Relaxed surfaces of ZnMnS2 (P3m1)

Miller indices refer to the conventional cell with roughly a = 3.9 Å, c = 6.4 Å. A slab's termination, or an adsorbate's site, needn't be the most stable one. Unless it was free, the lattice is the bulk crystal's, which may come from another functional.

A (10-10) slab (8 Mn, 16 S and 8 Zn atoms), relaxed in r2SCAN+U with the first 16 atoms held:
32
Lattice="6.4245 0 0 0 7.7439 0 0 0 25.4935" pbc="T T F"
S 0.751 1.933 10.503
Mn 3.196 1.919 10.509
S 0.751 5.805 10.503
Mn 3.196 5.791 10.509
S 4.079 3.864 11.627
Zn 6.417 3.869 11.626
S 4.079 7.736 11.627
Zn 6.417 7.741 11.626
S 0.747 0.003 13.866
Mn 3.192 0.017 13.872
S 0.747 3.875 13.866
Mn 3.192 3.889 13.872
S 4.075 1.943 14.99
Zn 6.413 1.939 14.989
S 4.075 5.815 14.99
Zn 6.413 5.811 14.989
S 0.614 0 7.088
S 0.614 3.872 7.088
Mn 2.884 0.01 7.53
Mn 2.884 3.882 7.53
Zn 0.032 1.935 8.214
S 4.057 1.938 8.218
Zn 0.032 5.807 8.214
S 4.057 5.81 8.218
S 0.759 1.923 17.215
S 0.759 5.795 17.215
Mn 3.263 1.933 17.342
Mn 3.263 5.805 17.342
Zn 6.062 3.857 17.794
Zn 6.062 7.729 17.794
S 3.996 3.868 18.543
S 3.996 7.74 18.543

A (11-20) slab (8 Mn, 16 S and 8 Zn atoms), relaxed in r2SCAN+U:
32
Lattice="6.4245 0 0 -0.0081 6.7262 0 0 0 27.8468" pbc="T T F"
S 4.099 3.236 6.911
S 0.739 5.647 7.141
Mn 3.042 5.253 7.479
Zn 6.172 3.686 7.634
Mn 3.252 2.248 8.927
S 4.102 6.71 9.046
Zn 0.048 0 9.059
S 0.79 2.25 9.118
S 4.105 3.363 10.941
S 0.781 5.621 11.037
Mn 3.234 5.626 11.041
Zn 0.027 3.379 11.057
Mn 3.238 2.275 12.903
Zn 0.03 0.017 12.955
S 4.114 0.019 12.975
S 0.789 2.255 12.965
Zn 0.026 3.38 14.892
S 4.11 3.383 14.872
S 0.785 5.618 14.882
Mn 3.234 5.638 14.944
Zn 0.031 0.016 16.79
S 0.785 2.258 16.81
Mn 3.238 2.262 16.806
S 4.109 0 16.906
S 0.786 5.613 18.729
S 4.106 3.347 18.801
Zn 0.044 3.363 18.788
Mn 3.248 5.611 18.92
Zn 6.176 0.323 20.213
Mn 3.046 1.89 20.367
S 0.743 2.284 20.706
S 4.095 6.599 20.936
